Relaxed structures: Pm-3m PrMg(100) on Fdd2 Y3Ge5(011)

4 cells of PrMg(100) on 1 of Y3Ge5(011), with [011] along [100]; the film is strained by +3.9% and −0.2% in the plane and −3.3% along its normal. The learned potential PET-MAD placed the film on the substrate, for up to three pairs of terminations. DFT then relaxed up to 6 Å on each side of the interface, with the rest of the substrate held and the rest of the film rigid, and the same atoms of each slab alone.

The interface (30 Ge, 12 Mg, 12 Pr and 18 Y atoms), relaxed in r2SCAN+rVV10:
72
Lattice="5.7444 0 0 0 11.0352 0 0 0 40.32" pbc="T T F"
Y 4.387 3.045 6.988
Y 5.662 8.565 6.995
Ge 1.548 2.397 7.193
Ge 2.759 7.914 7.206
Ge 5.679 0.406 7.317
Ge 4.374 5.92 7.301
Y 1.504 5.318 8.338
Y 2.801 10.834 8.338
Ge 2.805 2.783 9.421
Ge 1.498 8.301 9.425
Ge 4.571 4.728 9.584
Ge 5.473 10.251 9.597
Y 0.069 2.055 10.202
Y 4.238 7.568 10.197
Ge 3.263 0.849 11.044
Ge 1.051 6.369 11.047
Y 2.872 4.246 12.042
Y 1.436 9.763 12.042
Ge 0 3.758 12.659
Ge 4.308 9.275 12.659
Ge 1.441 1.669 12.861
Ge 2.867 7.186 12.861
Y 4.387 1.061 13.757
Y 5.665 6.579 13.757
Ge 4.303 4.043 14.739
Ge 0.005 9.56 14.739
Ge 1.782 0.442 15.05
Ge 2.526 5.96 15.05
Y 1.357 3.311 15.536
Y 2.951 8.829 15.536
Ge 3.962 2.195 16.437
Ge 0.346 7.713 16.437
Y 4.276 5.446 17.36
Y 0.037 10.965 17.361
Ge 1.377 4.965 18.079
Ge 2.938 10.482 18.079
Ge 0.089 2.769 18.308
Ge 4.227 8.287 18.307
Y 2.934 2.307 19.244
Y 1.383 7.824 19.242
Ge 3.01 5.396 20.087
Ge 1.306 10.916 20.088
Y 0.041 4.479 20.657
Y 4.277 9.993 20.658
Ge 4.585 1.755 21.956
Ge 2.719 3.743 22.018
Ge 5.485 7.273 21.957
Ge 1.602 9.259 22.012
Pr 1.711 1.132 22.984
Pr 2.619 6.654 22.982
Pr 5.266 4.141 23.762
Pr 4.813 9.655 23.768
Mg 4.798 1.411 25.433
Mg 2.374 4.019 25.443
Mg 5.271 6.925 25.442
Mg 1.962 9.534 25.446
Pr 2.031 1.289 27.237
Pr 2.299 6.807 27.241
Pr 5.096 4.101 27.41
Pr 4.982 9.623 27.41
Mg 5.038 1.324 29.216
Mg 2.166 4.082 29.216
Mg 5.038 6.841 29.216
Mg 2.166 9.6 29.216
Pr 2.169 1.324 31.181
Pr 5.041 4.082 31.181
Pr 2.169 6.841 31.181
Pr 5.041 9.6 31.181
Mg 5.046 1.321 33.158
Mg 2.174 4.08 33.158
Mg 5.046 6.838 33.158
Mg 2.174 9.597 33.158

The strained slab of Pm-3m PrMg(100) alone (12 Mg and 12 Pr atoms), relaxed in r2SCAN+rVV10:
24
Lattice="5.7444 0 0 0 11.0352 0 0 0 23.04" pbc="T T F"
Pr 2.175 1.294 6.81
Pr 5.048 4.053 6.81
Pr 2.175 6.812 6.81
Pr 5.048 9.571 6.81
Mg 5.048 1.294 8.61
Mg 2.176 4.053 8.61
Mg 5.048 6.812 8.61
Mg 2.176 9.57 8.61
Pr 2.176 1.294 10.489
Pr 5.048 4.053 10.489
Pr 2.176 6.812 10.489
Pr 5.048 9.571 10.489
Mg 5.048 1.295 12.398
Mg 2.176 4.054 12.398
Mg 5.048 6.813 12.398
Mg 2.176 9.572 12.398
Pr 2.178 1.295 14.363
Pr 5.05 4.054 14.363
Pr 2.178 6.813 14.363
Pr 5.05 9.572 14.363
Mg 5.056 1.292 16.34
Mg 2.183 4.051 16.34
Mg 5.056 6.81 16.34
Mg 2.183 9.569 16.34

The interface (30 Ge, 12 Mg, 12 Pr and 18 Y atoms), relaxed in r2SCAN+rVV10:
72
Lattice="5.7444 0 0 0 11.0352 0 0 0 40.32" pbc="T T F"
Y 4.387 3.045 7.445
Y 5.662 8.565 7.452
Ge 1.548 2.397 7.65
Ge 2.759 7.914 7.662
Ge 5.679 0.406 7.774
Ge 4.374 5.92 7.758
Y 1.504 5.318 8.795
Y 2.801 10.834 8.795
Ge 2.805 2.783 9.878
Ge 1.498 8.301 9.882
Ge 4.571 4.728 10.041
Ge 5.473 10.251 10.053
Y 0.069 2.055 10.659
Y 4.238 7.568 10.654
Ge 3.263 0.849 11.501
Ge 1.051 6.369 11.504
Y 2.872 4.246 12.499
Y 1.436 9.763 12.499
Ge 0 3.758 13.116
Ge 4.308 9.275 13.116
Ge 1.441 1.669 13.318
Ge 2.867 7.186 13.318
Y 4.387 1.061 14.214
Y 5.665 6.579 14.214
Ge 4.303 4.043 15.195
Ge 0.005 9.56 15.195
Ge 1.782 0.442 15.507
Ge 2.526 5.96 15.507
Y 1.357 3.311 15.993
Y 2.951 8.829 15.993
Ge 3.962 2.195 16.894
Ge 0.346 7.713 16.894
Y 4.293 5.516 17.869
Y 0.015 11.034 17.87
Ge 1.435 5.063 18.435
Ge 2.874 10.583 18.435
Ge 0.021 2.95 18.651
Ge 4.287 8.467 18.652
Y 2.871 2.315 19.669
Y 1.438 7.831 19.664
Ge 2.745 5.232 20.575
Ge 1.563 10.747 20.575
Ge 5.637 1.621 20.759
Ge 4.42 7.138 20.761
Y 5.681 4.533 21.241
Y 4.371 10.053 21.241
Ge 2.894 3.542 22.472
Ge 1.414 9.039 22.462
Mg 2.144 0.529 23.202
Mg 2.146 6.065 23.197
Mg 4.983 2.11 23.335
Mg 5.047 7.639 23.344
Pr 4.92 5.191 25.217
Pr 5.104 10.71 25.226
Pr 2.066 2.883 25.267
Pr 2.216 8.416 25.272
Mg 4.961 2.513 27.141
Mg 2.103 5.555 27.15
Mg 5.065 8.029 27.143
Mg 2.179 0.04 27.156
Pr 2.141 2.659 29.072
Pr 5.014 5.418 29.072
Pr 2.141 8.177 29.072
Pr 5.014 10.935 29.072
Mg 5.016 2.658 31.001
Mg 2.144 5.417 31.001
Mg 5.016 8.176 31.001
Mg 2.144 10.934 31.001
Pr 2.143 2.654 32.824
Pr 5.015 5.413 32.824
Pr 2.143 8.171 32.824
Pr 5.015 10.93 32.824

The strained slab of Pm-3m PrMg(100) alone (12 Mg and 12 Pr atoms), relaxed in r2SCAN+rVV10:
24
Lattice="5.7444 0 0 0 11.0352 0 0 0 23.04" pbc="T T F"
Mg 5.014 2.607 6.804
Mg 2.127 5.361 6.803
Mg 5.014 8.124 6.803
Mg 2.127 10.88 6.803
Pr 2.138 2.604 8.768
Pr 5.002 5.365 8.768
Pr 2.138 8.122 8.767
Pr 5.003 10.882 8.768
Mg 5.014 2.607 10.672
Mg 2.125 5.362 10.672
Mg 5.014 8.125 10.672
Mg 2.126 10.879 10.672
Pr 2.133 2.606 12.585
Pr 5.005 5.364 12.585
Pr 2.133 8.123 12.585
Pr 5.005 10.882 12.585
Mg 5.008 2.605 14.514
Mg 2.135 5.363 14.514
Mg 5.008 8.122 14.514
Mg 2.135 10.881 14.514
Pr 2.134 2.6 16.337
Pr 5.006 5.359 16.337
Pr 2.134 8.118 16.337
Pr 5.006 10.877 16.337

The interface (30 Ge, 12 Mg, 12 Pr and 18 Y atoms), relaxed in r2SCAN+rVV10:
72
Lattice="5.7444 0 0 0 11.0352 0 0 0 40.32" pbc="T T F"
Ge 4.415 0.199 6.518
Ge 5.626 5.717 6.511
Y 4.489 3.05 7.639
Y 5.559 8.567 7.641
Ge 1.609 2.432 8.156
Ge 2.696 7.954 8.163
Ge 0.122 0.423 8.388
Ge 4.18 5.94 8.384
Y 1.422 5.293 9.232
Y 2.883 10.812 9.232
Ge 2.902 2.794 10.277
Ge 1.398 8.312 10.279
Ge 4.626 4.711 10.596
Ge 5.42 10.233 10.603
Y 0.109 2.056 11.084
Y 4.196 7.572 11.078
Ge 3.219 0.924 11.955
Ge 1.09 6.442 11.955
Y 2.872 4.246 12.929
Y 1.436 9.763 12.929
Ge 0 3.758 13.546
Ge 4.308 9.275 13.546
Ge 1.441 1.669 13.748
Ge 2.867 7.186 13.748
Y 4.387 1.061 14.644
Y 5.665 6.579 14.644
Ge 4.303 4.043 15.626
Ge 0.005 9.56 15.626
Ge 1.782 0.442 15.937
Ge 2.526 5.96 15.937
Y 1.357 3.311 16.423
Y 2.951 8.829 16.423
Ge 0.315 7.734 17.3
Ge 3.956 2.202 17.361
Y 0.033 0.004 18.264
Y 4.272 5.522 18.291
Ge 1.401 5.004 18.93
Ge 0.078 2.893 19.086
Ge 4.326 8.47 19.096
Ge 2.677 10.472 19.503
Y 1.561 7.768 19.965
Y 2.892 2.366 20.12
Ge 5.585 1.735 21.313
Ge 2.986 5.359 21.311
Y 0.141 4.612 21.543
Y 4.817 9.884 21.517
Ge 1.944 9.826 22.144
Ge 4.486 6.864 22.915
Pr 1.523 7.155 23.708
Pr 1.12 1.214 23.928
Pr 3.816 3.87 23.951
Pr 3.944 9.572 24.501
Mg 0.981 4.178 25.762
Mg 4.313 6.666 25.869
Mg 4.061 1.348 26.093
Mg 1.11 9.595 26.154
Pr 1.171 1.383 27.819
Pr 1.274 6.801 27.827
Pr 3.993 4.082 27.899
Pr 4.035 9.553 27.944
Mg 4.053 1.317 29.76
Mg 1.18 4.075 29.76
Mg 4.053 6.834 29.76
Mg 1.18 9.593 29.76
Pr 1.183 1.317 31.725
Pr 4.055 4.075 31.725
Pr 1.183 6.834 31.725
Pr 4.055 9.593 31.725
Mg 4.061 1.314 33.702
Mg 1.188 4.072 33.702
Mg 4.061 6.831 33.702
Mg 1.188 9.59 33.702
